Relaxed structures from a DFT study of an adlayer of NH2 on Si-terminated TaSi2(10-12)

They can include metastable forms and reference structures, such as a clean host or a free molecule. Learned potentials proposed many of the starting structures, and made any amorphous part.

A slab (H12N6Si60Ta27), relaxed in rev-vdW-DF2 with the first 45 atoms held:
105
Lattice="14.3049 0 0 -4.6427 10.6756 0 0 0 25" pbc="T T F"
Si 10.787 1.638 6
Si 6.519 2.264 6.038
Si -0.298 5.197 6
Si 9.74 5.822 6.038
Si 2.923 8.755 6
Si -1.344 9.381 6.038
Si 13.721 0.529 6.488
Si 2.636 4.087 6.488
Si 5.857 7.646 6.488
Ta 8.317 0.564 6.88
Si 4.068 1.101 6.86
Ta 11.538 4.123 6.88
Si 7.289 4.66 6.86
Ta 0.454 7.681 6.88
Si 10.509 8.218 6.86
Ta 0.257 3.004 7.31
Ta 3.478 6.563 7.31
Ta 6.698 10.121 7.31
Ta 1.67 0.107 7.74
Ta 4.891 3.665 7.74
Ta 8.112 7.224 7.74
Si 9.069 3.049 7.759
Si -2.015 6.607 7.759
Si 1.205 10.166 7.759
Si 12.182 1.921 8.132
Si 1.098 5.48 8.132
Si 4.319 9.038 8.132
Si 6.761 2.045 8.581
Si 2.493 2.671 8.62
Si 9.981 5.604 8.581
Si 5.714 6.229 8.62
Si -1.103 9.162 8.581
Si 8.935 9.788 8.62
Si 9.695 0.936 9.069
Si -1.389 4.494 9.069
Si 1.831 8.053 9.069
Si 0.042 1.508 9.442
Si 3.263 5.067 9.442
Si 6.483 8.625 9.442
Ta 4.291 0.971 9.461
Ta 7.512 4.53 9.461
Ta 10.733 8.088 9.461
Ta 10.536 3.411 9.891
Ta -0.548 6.97 9.891
Ta 2.672 10.528 9.891
Ta 11.953 0.528 10.334
Si 5.057 3.451 10.323
Ta 0.864 4.07 10.3
Si 8.275 6.997 10.32
Ta 4.084 7.629 10.29
Si -2.813 10.567 10.317
Si 8.16 2.336 10.692
Si 11.398 5.877 10.691
Si 0.314 9.444 10.691
Si 2.702 2.453 11.229
Si 12.784 3.141 11.168
Si 5.904 5.995 11.247
Si 1.686 6.659 11.169
Si 9.154 9.555 11.22
Si 4.906 10.213 11.166
Si 5.648 1.372 11.739
Si -2.225 8.5 11.735
Si 8.838 4.919 11.758
Ta 0.263 1.429 11.988
Ta 3.465 4.986 11.991
Ta 6.679 8.52 11.99
Si 10.354 1.909 12.128
Si -0.672 5.474 12.167
Si 2.519 9.029 12.15
Ta 3.293 0.253 12.446
Ta 6.53 3.793 12.446
Ta 9.738 7.347 12.453
Ta 7.92 0.896 12.85
Ta 0.055 7.997 12.83
Si 1.107 3.808 12.949
Ta 11.102 4.441 12.852
Si 4.292 7.351 12.935
Si 12.172 0.09 12.971
Si 4.158 2.83 13.2
Si 7.376 6.364 13.197
Si -3.712 9.946 13.212
Si 12.573 2.285 13.42
Si -2.262 6.749 13.478
Si 0.941 10.291 13.517
Si 8.894 3.235 13.601
Si 1.651 6.117 13.585
Si 4.838 9.65 13.564
N 3.329 1.641 14.334
N 6.591 5.179 14.347
N 9.783 8.724 14.336
H 2.37 1.92 14.583
H 8.828 8.989 14.613
N 6.599 0.527 14.729
N 12.192 3.471 14.717
H 5.649 5.45 14.656
N -1.272 7.626 14.732
H 6.266 1.426 15.088
H -1.325 3.994 15.11
H 7.157 4.867 15.141
H -1.609 8.52 15.1
H 3.824 1.326 15.17
H 10.293 8.386 15.156
H 11.542 3.179 15.449
H -0.82 7.085 15.472
H 2.405 10.666 15.473

A slab (H12N6Si60Ta27), relaxed in rev-vdW-DF2 with the first 45 atoms held:
105
Lattice="14.3049 0 0 -4.6427 10.6756 0 0 0 25" pbc="T T F"
Si 10.787 1.638 6
Si 6.519 2.264 6.038
Si -0.298 5.197 6
Si 9.74 5.822 6.038
Si 2.923 8.755 6
Si -1.344 9.381 6.038
Si 13.721 0.529 6.488
Si 2.636 4.087 6.488
Si 5.857 7.646 6.488
Ta 8.317 0.564 6.88
Si 4.068 1.101 6.86
Ta 11.538 4.123 6.88
Si 7.289 4.66 6.86
Ta 0.454 7.681 6.88
Si 10.509 8.218 6.86
Ta 0.257 3.004 7.31
Ta 3.478 6.563 7.31
Ta 6.698 10.121 7.31
Ta 1.67 0.107 7.74
Ta 4.891 3.665 7.74
Ta 8.112 7.224 7.74
Si 9.069 3.049 7.759
Si -2.015 6.607 7.759
Si 1.205 10.166 7.759
Si 12.182 1.921 8.132
Si 1.098 5.48 8.132
Si 4.319 9.038 8.132
Si 6.761 2.045 8.581
Si 2.493 2.671 8.62
Si 9.981 5.604 8.581
Si 5.714 6.229 8.62
Si -1.103 9.162 8.581
Si 8.935 9.788 8.62
Si 9.695 0.936 9.069
Si -1.389 4.494 9.069
Si 1.831 8.053 9.069
Si 0.042 1.508 9.442
Si 3.263 5.067 9.442
Si 6.483 8.625 9.442
Ta 4.291 0.971 9.461
Ta 7.512 4.53 9.461
Ta 10.733 8.088 9.461
Ta 10.536 3.411 9.891
Ta -0.548 6.97 9.891
Ta 2.672 10.528 9.891
Ta 11.947 0.518 10.286
Si 5.059 3.454 10.325
Ta 0.866 4.073 10.29
Si 8.267 7.004 10.308
Ta 4.086 7.628 10.292
Si -2.818 10.566 10.311
Si 8.182 2.318 10.698
Si 11.39 5.884 10.69
Si 0.312 9.438 10.697
Si 12.787 3.078 11.143
Si 2.686 2.464 11.247
Si 1.675 6.641 11.167
Si 9.151 9.594 11.248
Si 4.906 10.194 11.154
Si 5.914 6.015 11.256
Si 5.637 1.375 11.746
Si -2.221 8.5 11.733
Si 8.865 4.925 11.758
Ta 0.266 1.407 12.017
Ta 3.477 4.991 11.998
Ta 6.715 8.543 11.996
Si 10.388 1.88 12.163
Si -0.736 5.47 12.173
Si 2.514 9.016 12.172
Ta 3.283 0.257 12.422
Ta 9.742 7.377 12.388
Ta 6.524 3.805 12.46
Ta 7.909 0.861 12.835
Ta 11.153 4.398 12.792
Si 12.2 0.295 12.896
Si 1.037 3.822 12.926
Si 4.301 7.394 12.929
Ta 0.036 7.978 12.85
Si 4.153 2.825 13.204
Si 7.413 6.381 13.193
Si -3.777 9.809 13.28
Si 8.836 3.164 13.519
Si 0.929 10.286 13.517
Si 1.683 6.136 13.57
Si -2.34 6.739 13.558
Si 4.975 9.749 13.564
Si 12.826 2.622 13.739
N 3.301 1.629 14.319
N 6.576 5.213 14.339
H 2.346 1.915 14.573
H 5.626 5.509 14.601
N 6.59 0.517 14.733
N 9.905 3.991 14.743
N -1.263 7.615 14.738
H 6.26 1.412 15.102
H 3.789 1.297 15.154
H 7.079 4.908 15.176
H 9.613 4.874 15.168
H -1.671 8.456 15.156
H 10.359 3.391 15.437
N 12.961 2.284 15.459
H -0.804 7.053 15.456
H 2.39 10.645 15.474
H 13.475 1.461 15.776
H -1.216 3.067 16.099

A slab (H12N6Si60Ta27), relaxed in rev-vdW-DF2 with the first 45 atoms held:
105
Lattice="14.3049 0 0 -4.6427 10.6756 0 0 0 25" pbc="T T F"
Si 10.787 1.638 6
Si 6.519 2.264 6.038
Si -0.298 5.197 6
Si 9.74 5.822 6.038
Si 2.923 8.755 6
Si -1.344 9.381 6.038
Si 13.721 0.529 6.488
Si 2.636 4.087 6.488
Si 5.857 7.646 6.488
Ta 8.317 0.564 6.88
Si 4.068 1.101 6.86
Ta 11.538 4.123 6.88
Si 7.289 4.66 6.86
Ta 0.454 7.681 6.88
Si 10.509 8.218 6.86
Ta 0.257 3.004 7.31
Ta 3.478 6.563 7.31
Ta 6.698 10.121 7.31
Ta 1.67 0.107 7.74
Ta 4.891 3.665 7.74
Ta 8.112 7.224 7.74
Si 9.069 3.049 7.759
Si -2.015 6.607 7.759
Si 1.205 10.166 7.759
Si 12.182 1.921 8.132
Si 1.098 5.48 8.132
Si 4.319 9.038 8.132
Si 6.761 2.045 8.581
Si 2.493 2.671 8.62
Si 9.981 5.604 8.581
Si 5.714 6.229 8.62
Si -1.103 9.162 8.581
Si 8.935 9.788 8.62
Si 9.695 0.936 9.069
Si -1.389 4.494 9.069
Si 1.831 8.053 9.069
Si 0.042 1.508 9.442
Si 3.263 5.067 9.442
Si 6.483 8.625 9.442
Ta 4.291 0.971 9.461
Ta 7.512 4.53 9.461
Ta 10.733 8.088 9.461
Ta 10.536 3.411 9.891
Ta -0.548 6.97 9.891
Ta 2.672 10.528 9.891
Ta 11.953 0.518 10.287
Si 5.052 3.447 10.311
Ta 0.864 4.071 10.284
Si 8.273 7.007 10.324
Ta 4.084 7.632 10.295
Si -2.818 10.566 10.308
Si 8.179 2.321 10.695
Si 11.39 5.886 10.694
Si 0.311 9.433 10.699
Si 12.782 3.085 11.14
Si 2.707 2.477 11.237
Si 5.916 6.021 11.243
Si 1.69 6.631 11.155
Si 4.897 10.202 11.162
Si 9.128 9.568 11.257
Si 5.643 1.385 11.725
Si -2.225 8.478 11.747
Si 8.862 4.93 11.762
Ta 0.257 1.426 12.008
Ta 3.499 4.965 12.014
Ta 6.693 8.545 11.995
Si -0.698 5.45 12.148
Si 10.377 1.878 12.182
Si 2.496 9.032 12.189
Ta 3.295 0.266 12.388
Ta 6.508 3.815 12.432
Ta 9.743 7.359 12.455
Ta 7.898 0.865 12.844
Ta 11.155 4.395 12.798
Ta 0.047 7.978 12.839
Si 12.177 0.313 12.898
Si 1.099 3.809 12.925
Si 4.294 7.391 12.927
Si 7.378 6.38 13.204
Si -3.673 9.938 13.192
Si 4.073 2.699 13.271
Si 8.815 3.17 13.519
Si -2.268 6.695 13.521
Si 1.694 6.146 13.55
Si 4.945 9.734 13.572
Si 0.877 10.327 13.558
Si 12.884 2.668 13.748
N 6.525 5.188 14.323
N 9.794 8.764 14.335
H 5.573 5.478 14.583
H 8.841 9.056 14.589
N 6.601 0.513 14.741
N 9.89 3.989 14.743
N -1.266 7.633 14.731
H -1.602 8.535 15.08
H 6.208 1.355 15.169
H 7.019 4.859 15.155
H 9.594 4.87 15.169
H 10.288 8.453 15.173
H 10.325 3.382 15.443
N 13.056 2.338 15.467
H -0.813 7.112 15.484
H 2.415 10.614 15.451
H -0.587 1.623 15.771
H -1.216 3.141 16.095

A slab (H18N9Si60Ta27), relaxed in rev-vdW-DF2 with the first 45 atoms held:
114
Lattice="14.3049 0 0 -4.6427 10.6756 0 0 0 25" pbc="T T F"
Si 10.787 1.638 6
Si 6.519 2.264 6.038
Si -0.298 5.197 6
Si 9.74 5.822 6.038
Si 2.923 8.755 6
Si -1.344 9.381 6.038
Si 13.721 0.529 6.488
Si 2.636 4.087 6.488
Si 5.857 7.646 6.488
Ta 8.317 0.564 6.88
Si 4.068 1.101 6.86
Ta 11.538 4.123 6.88
Si 7.289 4.66 6.86
Ta 0.454 7.681 6.88
Si 10.509 8.218 6.86
Ta 0.257 3.004 7.31
Ta 3.478 6.563 7.31
Ta 6.698 10.121 7.31
Ta 1.67 0.107 7.74
Ta 4.891 3.665 7.74
Ta 8.112 7.224 7.74
Si 9.069 3.049 7.759
Si -2.015 6.607 7.759
Si 1.205 10.166 7.759
Si 12.182 1.921 8.132
Si 1.098 5.48 8.132
Si 4.319 9.038 8.132
Si 6.761 2.045 8.581
Si 2.493 2.671 8.62
Si 9.981 5.604 8.581
Si 5.714 6.229 8.62
Si -1.103 9.162 8.581
Si 8.935 9.788 8.62
Si 9.695 0.936 9.069
Si -1.389 4.494 9.069
Si 1.831 8.053 9.069
Si 0.042 1.508 9.442
Si 3.263 5.067 9.442
Si 6.483 8.625 9.442
Ta 4.291 0.971 9.461
Ta 7.512 4.53 9.461
Ta 10.733 8.088 9.461
Ta 10.536 3.411 9.891
Ta -0.548 6.97 9.891
Ta 2.672 10.528 9.891
Ta 11.952 0.515 10.282
Si 5.059 3.442 10.321
Ta 0.867 4.068 10.308
Si 8.27 7.013 10.322
Ta 4.098 7.649 10.293
Si -2.806 10.572 10.328
Si 8.175 2.333 10.685
Si 11.397 5.878 10.695
Si 0.313 9.429 10.71
Si 4.917 10.217 11.141
Si 12.753 3.091 11.168
Si 5.925 6.02 11.229
Si 9.126 9.583 11.245
Si 2.69 2.461 11.262
Si 1.676 6.624 11.26
Si 5.652 1.368 11.746
Si 8.865 4.938 11.748
Si -2.202 8.493 11.741
Ta 0.246 1.44 11.988
Ta 3.508 4.976 11.957
Ta 6.682 8.551 11.991
Si 10.372 1.896 12.148
Si -0.726 5.486 12.143
Si 2.509 8.999 12.148
Ta 6.531 3.811 12.438
Ta 9.735 7.376 12.435
Ta 3.305 0.248 12.459
Ta 7.931 0.849 12.784
Ta 11.123 4.422 12.847
Si 12.121 0.256 12.924
Si 4.297 7.439 12.889
Ta 0.06 7.971 12.875
Si 0.893 3.887 12.979
Si 4.187 2.838 13.176
Si 7.368 6.386 13.19
Si -3.708 9.955 13.193
Si 8.808 3.14 13.514
Si -2.292 6.742 13.51
Si 0.97 10.293 13.518
Si 12.757 2.553 13.575
Si 4.879 9.677 13.747
Si 2.354 5.407 14.134
N 3.338 1.692 14.339
N 6.543 5.203 14.336
N 9.757 8.765 14.322
N 1.346 6.89 14.537
H 2.373 1.967 14.572
H 5.588 5.48 14.602
H 8.798 9.048 14.566
N 6.688 0.454 14.735
N 9.81 4.06 14.735
N -1.405 7.776 14.727
H 1.998 7.615 14.871
H -1.771 8.723 14.882
H 6.39 1.341 15.147
H 9.466 4.953 15.098
H 3.818 1.362 15.179
H 7.048 4.888 15.168
H 10.247 8.448 15.162
H 0.735 6.674 15.336
H 2.53 10.553 15.43
H 10.266 3.526 15.476
N 4.964 9.44 15.505
H -1.131 7.361 15.622
N 2.942 5.008 15.741
H 3.506 4.164 15.83
H 5.431 8.603 15.861
H 5.261 10.257 16.042
H 2.331 5.106 16.552

A slab (H18N9Si60Ta27), relaxed in rev-vdW-DF2 with the first 45 atoms held:
114
Lattice="14.3049 0 0 -4.6427 10.6756 0 0 0 25" pbc="T T F"
Si 10.787 1.638 6
Si 6.519 2.264 6.038
Si -0.298 5.197 6
Si 9.74 5.822 6.038
Si 2.923 8.755 6
Si -1.344 9.381 6.038
Si 13.721 0.529 6.488
Si 2.636 4.087 6.488
Si 5.857 7.646 6.488
Ta 8.317 0.564 6.88
Si 4.068 1.101 6.86
Ta 11.538 4.123 6.88
Si 7.289 4.66 6.86
Ta 0.454 7.681 6.88
Si 10.509 8.218 6.86
Ta 0.257 3.004 7.31
Ta 3.478 6.563 7.31
Ta 6.698 10.121 7.31
Ta 1.67 0.107 7.74
Ta 4.891 3.665 7.74
Ta 8.112 7.224 7.74
Si 9.069 3.049 7.759
Si -2.015 6.607 7.759
Si 1.205 10.166 7.759
Si 12.182 1.921 8.132
Si 1.098 5.48 8.132
Si 4.319 9.038 8.132
Si 6.761 2.045 8.581
Si 2.493 2.671 8.62
Si 9.981 5.604 8.581
Si 5.714 6.229 8.62
Si -1.103 9.162 8.581
Si 8.935 9.788 8.62
Si 9.695 0.936 9.069
Si -1.389 4.494 9.069
Si 1.831 8.053 9.069
Si 0.042 1.508 9.442
Si 3.263 5.067 9.442
Si 6.483 8.625 9.442
Ta 4.291 0.971 9.461
Ta 7.512 4.53 9.461
Ta 10.733 8.088 9.461
Ta 10.536 3.411 9.891
Ta -0.548 6.97 9.891
Ta 2.672 10.528 9.891
Ta 11.958 0.518 10.278
Si 5.058 3.445 10.329
Ta 0.867 4.071 10.309
Si 8.277 7.009 10.333
Ta 4.101 7.645 10.29
Si -2.804 10.564 10.339
Si 8.178 2.333 10.684
Si 11.383 5.893 10.681
Si 0.318 9.428 10.695
Si 12.762 3.096 11.14
Si 4.92 10.22 11.136
Si 5.925 6.018 11.239
Si 2.682 2.455 11.276
Si 1.679 6.632 11.264
Si 9.121 9.56 11.26
Si 5.649 1.371 11.752
Si 8.87 4.933 11.758
Si -2.226 8.474 11.774
Ta 0.225 1.43 11.998
Ta 3.503 4.984 11.976
Ta 6.679 8.544 11.996
Si -0.763 5.48 12.102
Si 10.385 1.884 12.169
Si 2.536 8.999 12.176
Ta 3.315 0.229 12.476
Ta 6.534 3.806 12.455
Ta 9.766 7.35 12.453
Ta 7.939 0.857 12.781
Ta 11.151 4.429 12.794
Ta 0.038 7.976 12.832
Si 12.149 0.287 12.887
Si 4.307 7.447 12.898
Si 0.834 3.874 12.983
Si 4.176 2.844 13.192
Si 7.385 6.384 13.198
Si -3.708 9.934 13.188
Si 8.833 3.151 13.52
Si 0.983 10.282 13.507
Si -2.152 6.761 13.636
Si 12.786 2.604 13.734
Si 4.965 9.752 13.733
Si 2.24 5.437 14.133
N 3.335 1.67 14.336
N 6.546 5.209 14.341
N 9.833 8.737 14.347
H 2.374 1.945 14.581
H 5.595 5.498 14.605
N 1.165 6.873 14.563
N 6.709 0.418 14.732
N 9.908 4 14.726
H 8.894 8.994 14.675
H 1.734 7.57 15.062
H 10.418 8.421 15.126
H 3.817 1.327 15.171
H 6.401 1.283 15.182
H 7.05 4.894 15.172
H 9.605 4.874 15.161
H 0.419 6.584 15.209
H 10.383 3.403 15.411
H 2.562 10.499 15.404
N 12.828 2.271 15.475
N 5.056 9.496 15.483
N 2.847 5.054 15.733
H 13.362 1.469 15.813
H 3.469 4.253 15.83
H 5.556 8.678 15.836
H 5.299 10.321 16.036
H -1.324 3.077 16.084
H 2.248 5.144 16.553

A slab (H18N9Si60Ta27), relaxed in rev-vdW-DF2 with the first 45 atoms held:
114
Lattice="14.3049 0 0 -4.6427 10.6756 0 0 0 25" pbc="T T F"
Si 10.787 1.638 6
Si 6.519 2.264 6.038
Si -0.298 5.197 6
Si 9.74 5.822 6.038
Si 2.923 8.755 6
Si -1.344 9.381 6.038
Si 13.721 0.529 6.488
Si 2.636 4.087 6.488
Si 5.857 7.646 6.488
Ta 8.317 0.564 6.88
Si 4.068 1.101 6.86
Ta 11.538 4.123 6.88
Si 7.289 4.66 6.86
Ta 0.454 7.681 6.88
Si 10.509 8.218 6.86
Ta 0.257 3.004 7.31
Ta 3.478 6.563 7.31
Ta 6.698 10.121 7.31
Ta 1.67 0.107 7.74
Ta 4.891 3.665 7.74
Ta 8.112 7.224 7.74
Si 9.069 3.049 7.759
Si -2.015 6.607 7.759
Si 1.205 10.166 7.759
Si 12.182 1.921 8.132
Si 1.098 5.48 8.132
Si 4.319 9.038 8.132
Si 6.761 2.045 8.581
Si 2.493 2.671 8.62
Si 9.981 5.604 8.581
Si 5.714 6.229 8.62
Si -1.103 9.162 8.581
Si 8.935 9.788 8.62
Si 9.695 0.936 9.069
Si -1.389 4.494 9.069
Si 1.831 8.053 9.069
Si 0.042 1.508 9.442
Si 3.263 5.067 9.442
Si 6.483 8.625 9.442
Ta 4.291 0.971 9.461
Ta 7.512 4.53 9.461
Ta 10.733 8.088 9.461
Ta 10.536 3.411 9.891
Ta -0.548 6.97 9.891
Ta 2.672 10.528 9.891
Ta 11.955 0.519 10.282
Si 5.051 3.448 10.334
Ta 0.871 4.077 10.281
Si 8.272 7.007 10.333
Ta 4.092 7.636 10.282
Si -2.812 10.565 10.334
Si 8.172 2.328 10.691
Si 11.393 5.887 10.691
Si 0.308 9.445 10.691
Si 12.78 3.096 11.139
Si 1.696 6.655 11.139
Si 4.917 10.213 11.138
Si 2.684 2.452 11.257
Si 5.905 6.01 11.257
Si 9.126 9.569 11.257
Si 5.641 1.367 11.766
Si 8.861 4.926 11.766
Si -2.223 8.484 11.766
Ta 0.235 1.421 12
Ta 3.456 4.979 12
Ta 6.677 8.538 12
Si 10.377 1.871 12.165
Si -0.707 5.43 12.166
Si 2.514 8.988 12.166
Ta 3.303 0.246 12.465
Ta 6.524 3.804 12.465
Ta 9.744 7.363 12.465
Ta 7.927 0.835 12.788
Ta 11.147 4.393 12.787
Ta 0.063 7.952 12.788
Si 12.151 0.295 12.894
Si 1.067 3.853 12.894
Si 4.288 7.412 12.895
Si 4.164 2.822 13.203
Si 7.385 6.381 13.203
Si -3.699 9.94 13.203
Si 8.835 3.133 13.523
Si -2.25 6.691 13.523
Si 0.971 10.25 13.524
Si 12.84 2.636 13.729
Si 1.755 6.193 13.73
Si 4.98 9.755 13.729
N 3.333 1.643 14.348
N 6.554 5.202 14.348
N 9.775 8.761 14.347
H 2.377 1.926 14.601
H 5.599 5.485 14.602
H 8.819 9.044 14.601
N 6.691 0.408 14.741
N 9.912 3.965 14.741
N -1.172 7.523 14.741
H 3.833 1.326 15.181
H 6.386 1.282 15.175
H 9.608 4.838 15.177
H 7.054 4.885 15.181
H -1.476 8.396 15.177
H 10.274 8.443 15.181
H 10.384 3.367 15.425
H -0.7 6.925 15.424
H 2.52 10.487 15.426
N 12.962 2.334 15.47
N 1.874 5.887 15.47
N 5.108 9.451 15.469
H 13.552 1.563 15.789
H 2.459 5.112 15.788
H 5.703 8.682 15.784
H -1.188 3.157 16.055
H 2.03 6.707 16.058
H 5.262 10.273 16.055

A slab (H24N12Si60Ta27), relaxed in rev-vdW-DF2 with the first 45 atoms held:
123
Lattice="14.3049 0 0 -4.6427 10.6756 0 0 0 25" pbc="T T F"
Si 10.787 1.638 6
Si 6.519 2.264 6.038
Si -0.298 5.197 6
Si 9.74 5.822 6.038
Si 2.923 8.755 6
Si -1.344 9.381 6.038
Si 13.721 0.529 6.488
Si 2.636 4.087 6.488
Si 5.857 7.646 6.488
Ta 8.317 0.564 6.88
Si 4.068 1.101 6.86
Ta 11.538 4.123 6.88
Si 7.289 4.66 6.86
Ta 0.454 7.681 6.88
Si 10.509 8.218 6.86
Ta 0.257 3.004 7.31
Ta 3.478 6.563 7.31
Ta 6.698 10.121 7.31
Ta 1.67 0.107 7.74
Ta 4.891 3.665 7.74
Ta 8.112 7.224 7.74
Si 9.069 3.049 7.759
Si -2.015 6.607 7.759
Si 1.205 10.166 7.759
Si 12.182 1.921 8.132
Si 1.098 5.48 8.132
Si 4.319 9.038 8.132
Si 6.761 2.045 8.581
Si 2.493 2.671 8.62
Si 9.981 5.604 8.581
Si 5.714 6.229 8.62
Si -1.103 9.162 8.581
Si 8.935 9.788 8.62
Si 9.695 0.936 9.069
Si -1.389 4.494 9.069
Si 1.831 8.053 9.069
Si 0.042 1.508 9.442
Si 3.263 5.067 9.442
Si 6.483 8.625 9.442
Ta 4.291 0.971 9.461
Ta 7.512 4.53 9.461
Ta 10.733 8.088 9.461
Ta 10.536 3.411 9.891
Ta -0.548 6.97 9.891
Ta 2.672 10.528 9.891
Ta 11.962 0.524 10.297
Si 5.057 3.449 10.321
Ta 0.878 4.083 10.297
Si 8.278 7.007 10.321
Ta 4.099 7.641 10.297
Si -2.806 10.566 10.321
Si 8.177 2.31 10.704
Si 11.398 5.869 10.704
Si 0.314 9.427 10.704
Si 2.705 2.472 11.237
Si 5.926 6.031 11.237
Si 9.146 9.589 11.237
Si 12.75 3.075 11.251
Si 1.666 6.634 11.251
Si 4.886 10.192 11.251
Si 5.672 1.377 11.729
Si 8.892 4.935 11.73
Si -2.192 8.494 11.73
Ta 0.275 1.431 11.956
Ta 3.495 4.99 11.956
Ta 6.716 8.548 11.956
Si 10.358 1.927 12.127
Si -0.726 5.486 12.127
Si 2.495 9.045 12.127
Ta 3.304 0.255 12.43
Ta 6.525 3.814 12.43
Ta 9.746 7.372 12.43
Si 12.007 0.372 12.931
Ta 7.917 0.86 12.88
Si 0.923 3.931 12.931
Ta 11.138 4.419 12.88
Si 4.144 7.489 12.93
Ta 0.054 7.977 12.88
Si 4.174 2.846 13.167
Si 7.394 6.405 13.167
Si -3.69 9.963 13.167
Si 8.787 3.195 13.503
Si -2.297 6.753 13.503
Si 0.924 10.312 13.503
Si 13.449 1.865 14.137
Si 2.365 5.425 14.137
Si 5.586 8.983 14.137
N 3.314 1.694 14.319
N 6.535 5.253 14.319
N 9.755 8.812 14.319
N 12.421 3.34 14.543
N 1.336 6.899 14.543
N 4.556 10.457 14.543
H 2.351 1.969 14.555
H 5.572 5.528 14.555
H 8.792 9.087 14.555
N 6.454 0.683 14.714
N 9.675 4.241 14.714
N -1.409 7.799 14.714
H 6.09 1.636 14.845
H 9.312 5.194 14.846
H -1.773 8.752 14.847
H 9.851 0.519 14.854
H -1.232 4.077 14.852
H 1.989 7.636 14.852
H 3.793 1.365 15.161
H 7.014 4.923 15.161
H 10.234 8.482 15.161
H 11.827 3.133 15.357
H 0.743 6.692 15.357
H 3.962 10.249 15.356
H 6.73 0.29 15.619
H 9.951 3.847 15.618
H -1.133 7.405 15.618
H 0.287 0.613 15.817
N -0.292 1.451 15.754
H 3.509 4.173 15.817
N 2.929 5.01 15.753
H 6.73 7.732 15.817
N 6.15 8.569 15.753
H 13.349 1.457 16.53
H 2.267 5.019 16.531
H 5.489 8.579 16.531

A slab (H24N12Si60Ta27), relaxed in rev-vdW-DF2 with the first 45 atoms held:
123
Lattice="14.3049 0 0 -4.6427 10.6756 0 0 0 25" pbc="T T F"
Si 10.787 1.638 6
Si 6.519 2.264 6.038
Si -0.298 5.197 6
Si 9.74 5.822 6.038
Si 2.923 8.755 6
Si -1.344 9.381 6.038
Si 13.721 0.529 6.488
Si 2.636 4.087 6.488
Si 5.857 7.646 6.488
Ta 8.317 0.564 6.88
Si 4.068 1.101 6.86
Ta 11.538 4.123 6.88
Si 7.289 4.66 6.86
Ta 0.454 7.681 6.88
Si 10.509 8.218 6.86
Ta 0.257 3.004 7.31
Ta 3.478 6.563 7.31
Ta 6.698 10.121 7.31
Ta 1.67 0.107 7.74
Ta 4.891 3.665 7.74
Ta 8.112 7.224 7.74
Si 9.069 3.049 7.759
Si -2.015 6.607 7.759
Si 1.205 10.166 7.759
Si 12.182 1.921 8.132
Si 1.098 5.48 8.132
Si 4.319 9.038 8.132
Si 6.761 2.045 8.581
Si 2.493 2.671 8.62
Si 9.981 5.604 8.581
Si 5.714 6.229 8.62
Si -1.103 9.162 8.581
Si 8.935 9.788 8.62
Si 9.695 0.936 9.069
Si -1.389 4.494 9.069
Si 1.831 8.053 9.069
Si 0.042 1.508 9.442
Si 3.263 5.067 9.442
Si 6.483 8.625 9.442
Ta 4.291 0.971 9.461
Ta 7.512 4.53 9.461
Ta 10.733 8.088 9.461
Ta 10.536 3.411 9.891
Ta -0.548 6.97 9.891
Ta 2.672 10.528 9.891
Ta 11.962 0.524 10.299
Si 5.058 3.448 10.32
Ta 0.878 4.083 10.3
Si 8.279 7.006 10.32
Ta 4.098 7.641 10.299
Si -2.805 10.565 10.32
Si 8.177 2.311 10.704
Si 11.398 5.87 10.704
Si 0.314 9.428 10.704
Si 2.705 2.471 11.235
Si 5.925 6.03 11.235
Si 9.146 9.588 11.235
Si 12.749 3.078 11.252
Si 1.665 6.636 11.252
Si 4.886 10.195 11.252
Si 5.671 1.377 11.729
Si 8.892 4.936 11.729
Si -2.192 8.494 11.729
Ta 0.273 1.43 11.952
Ta 3.494 4.989 11.952
Ta 6.714 8.547 11.951
Si 10.357 1.931 12.129
Si -0.727 5.489 12.129
Si 2.494 9.048 12.129
Ta 3.304 0.256 12.431
Ta 6.525 3.815 12.431
Ta 9.745 7.373 12.431
Si 12.002 0.374 12.933
Ta 7.915 0.864 12.88
Si 0.919 3.933 12.935
Ta 11.136 4.422 12.88
Si 4.14 7.492 12.934
Ta 0.052 7.981 12.88
Si 4.176 2.848 13.165
Si 7.397 6.406 13.164
Si -3.687 9.964 13.165
Si 8.786 3.197 13.505
Si -2.298 6.755 13.505
Si 0.923 10.314 13.505
Si 13.453 1.881 14.134
Si 2.37 5.442 14.134
Si 5.592 9.001 14.134
N 3.315 1.698 14.317
N 6.535 5.256 14.316
N 9.756 8.815 14.316
H 2.354 1.986 14.547
N 12.423 3.348 14.548
H 5.575 5.546 14.547
N 1.34 6.909 14.548
H 8.795 9.104 14.546
N 4.56 10.467 14.548
N 6.454 0.685 14.715
N 9.675 4.244 14.715
N -1.409 7.801 14.715
H 9.842 0.547 14.838
H 6.09 1.638 14.848
H -1.243 4.103 14.839
H 9.311 5.197 14.849
H 1.982 7.664 14.834
H -1.772 8.754 14.85
H 3.791 1.379 15.164
H 7.011 4.939 15.164
H 10.231 8.496 15.164
H 11.837 3.132 15.366
H 0.758 6.697 15.368
H 3.975 10.251 15.366
H 6.734 0.291 15.618
H 9.955 3.849 15.618
H -1.128 7.405 15.617
N -0.39 1.392 15.759
N 2.834 4.956 15.76
N 6.057 8.516 15.759
H 0.399 0.757 15.863
H 3.624 4.322 15.863
H 6.847 7.883 15.862
H -0.415 2.061 16.526
H 2.82 5.634 16.52
H 6.042 9.194 16.519
